Relaxed point defects in Cd4TeS3 (R3m)

Each is one defect in a periodic cell, named by the atoms that it adds and removes. Nearby atoms may have rearranged, and its site needn't be the most stable one. Unless it was free, the lattice is the bulk crystal's, which may come from another functional.

One S vacancy (Cd28S20Te7, charge +2), relaxed in r2SCAN+rVV10:
55
Lattice="-10.6219 -3.6795 0 -8.4975 7.3591 0 -2.1244 -1.2265 -13.9223" pbc="T T T"
S -14.871 -1.242 -11.42
S -10.638 -1.206 -11.431
S -6.384 -1.195 -11.381
S -17.014 2.439 -11.39
S -12.72 2.449 -11.38
S -8.499 2.463 -11.411
S -10.596 6.149 -11.418
Cd -14.869 3.69 -11.266
Cd -10.626 -3.625 -10.706
Cd -16.98 -0.032 -10.713
Cd -12.774 -0.02 -10.704
Cd -8.545 0.022 -10.712
Cd -4.209 -0.004 -10.711
Cd -10.593 3.724 -10.706
S -10.671 -3.727 -8.154
S -12.667 -0.016 -8.154
S -8.549 0.062 -8.163
S -4.29 0.067 -8.157
S -6.383 3.619 -8.16
S -10.545 3.701 -8.156
Cd -12.761 -2.456 -7.363
Cd -6.443 1.19 -7.296
Cd -10.634 1.312 -7.3
Cd -8.416 4.891 -7.302
Cd -9.063 -2.132 -7.149
Cd -14.845 0.586 -7.147
Cd -12.188 5.249 -7.141
S -12.752 -2.47 -4.828
S -8.485 -2.47 -4.785
S -14.862 1.227 -4.775
S -10.609 1.19 -4.796
S -6.366 1.246 -4.793
S -12.759 4.894 -4.774
S -8.539 4.902 -4.797
Cd -10.646 -1.25 -3.97
Cd -6.376 -1.184 -4.017
Cd -17.035 2.417 -4.047
Cd -12.7 2.425 -4.011
Cd -4.232 2.427 -3.964
Cd -8.507 2.454 -4.026
Cd -10.628 6.151 -3.935
Te -17.019 2.437 -1.26
Te -6.357 -1.255 -1.224
Te -10.623 -1.241 -1.207
Te -8.467 2.426 -1.242
Te -12.75 2.468 -1.215
Te -4.252 2.479 -1.2
Te -10.64 6.115 -1.161
Cd -12.731 0.015 -0.014
Cd -8.48 -0.016 -0.027
Cd -4.269 0.044 -0.012
Cd -14.92 3.643 -0.019
Cd -10.576 3.628 -0.011
Cd -6.386 3.692 0
Cd -8.491 7.352 -0.012

One S vacancy (Cd28S20Te7), relaxed in r2SCAN+rVV10:
55
Lattice="-10.6219 -3.6795 0 -8.4975 7.3591 0 -2.1244 -1.2265 -13.9223" pbc="T T T"
Cd -2.117 -1.179 -12.981
S -10.653 -1.252 -11.457
S -14.84 -1.244 -11.436
S -6.339 -1.198 -11.437
S -17.028 2.448 -11.422
S -12.748 2.481 -11.445
S -8.515 2.456 -11.444
Cd -10.801 -3.77 -10.834
Cd -4.085 -0.074 -10.823
Cd -16.985 -0.013 -10.678
Cd -12.741 0.019 -10.659
Cd -8.519 -0.027 -10.692
Cd -14.897 3.71 -10.666
Cd -10.624 3.679 -10.713
S -10.666 -3.703 -8.262
S -4.192 -0.023 -8.256
S -10.614 3.712 -8.171
S -12.764 0.014 -8.11
S -8.503 -0.014 -8.145
S -14.872 3.697 -8.114
S -6.374 3.669 -8.128
Cd -12.736 -2.456 -7.359
Cd -8.55 -2.478 -7.384
Cd -10.62 1.233 -7.369
Cd -6.333 1.19 -7.431
Cd -14.898 1.247 -7.323
Cd -12.736 4.932 -7.344
Cd -8.486 4.931 -7.345
S -6.353 1.214 -4.88
S -12.741 -2.454 -4.806
S -8.521 -2.46 -4.826
S -10.622 1.204 -4.818
S -14.92 1.271 -4.77
S -12.687 4.945 -4.794
S -8.498 4.932 -4.794
Cd -6.374 -1.231 -4.067
Cd -8.481 2.45 -4.093
Cd -12.745 2.471 -4.079
Cd -4.255 2.472 -4.051
Cd -10.624 -1.238 -3.932
Cd -17.032 2.492 -3.879
Cd -10.582 6.17 -3.874
Te -6.353 -1.282 -1.255
Te -12.729 2.448 -1.267
Te -8.502 2.433 -1.284
Te -4.253 2.484 -1.241
Te -10.608 -1.472 -1.09
Te -17.226 2.584 -1.023
Te -10.415 6.283 -1.014
Cd -12.667 -0.008 -0.057
Cd -8.521 -0.022 -0.085
Cd -4.248 -0.019 -0.059
Cd -10.623 3.742 -0.075
Cd -6.384 3.723 -0.072
Cd -14.889 3.589 -0.037

One S vacancy (Cd28S20Te7, charge +1, atomic moments summing to 0.7 μB), loosely relaxed in r2SCAN+rVV10:
55
Lattice="-10.6219 -3.6795 0 -8.4975 7.3591 0 -2.1244 -1.2265 -13.9223" pbc="T T T"
Cd -2.143 -1.038 -12.91
S -10.635 -1.23 -11.464
S -12.794 2.426 -11.459
S -8.47 2.416 -11.455
S -14.873 -1.252 -11.449
S -6.299 -1.23 -11.437
S -17.063 2.457 -11.426
Cd -10.852 -3.75 -10.835
Cd -4.058 -0.069 -10.802
Cd -8.464 -0.075 -10.695
Cd -12.768 -0.04 -10.664
Cd -14.922 3.687 -10.655
Cd -16.981 0.016 -10.65
Cd -10.633 3.209 -10.496
S -10.672 -3.709 -8.269
S -8.501 -0.026 -8.151
S -4.199 -0.037 -8.249
S -12.757 -0.007 -8.117
S -14.87 3.673 -8.115
S -10.614 3.671 -8.063
S -6.37 3.66 -8.114
Cd -12.745 -2.477 -7.37
Cd -8.547 -2.496 -7.416
Cd -6.338 1.179 -7.435
Cd -14.882 1.228 -7.328
Cd -10.618 1.172 -7.321
Cd -12.761 4.928 -7.339
Cd -8.466 4.939 -7.349
S -8.505 -2.454 -4.855
S -6.35 1.227 -4.879
S -12.754 -2.45 -4.815
S -10.619 1.225 -4.785
S -14.909 1.276 -4.77
S -12.689 4.956 -4.784
S -8.498 4.953 -4.792
Cd -10.62 -1.233 -4.06
Cd -6.374 -1.214 -4.098
Cd -12.752 2.491 -4.089
Cd -8.468 2.477 -4.131
Cd -4.253 2.484 -4.07
Cd -17.017 2.503 -3.936
Cd -10.587 6.183 -3.896
Te -6.307 -1.275 -1.266
Te -12.711 2.465 -1.255
Te -8.502 2.46 -1.291
Te -10.585 -1.392 -1.194
Te -4.299 2.533 -1.24
Te -17.276 2.712 -1.06
Te -10.384 6.381 -1.02
Cd -8.458 -0.022 -0.068
Cd -10.612 3.805 -0.079
Cd -6.425 3.818 -0.064
Cd -12.701 -0.025 -0.049
Cd -4.235 0.017 -0.042
Cd -14.904 3.579 -0.026
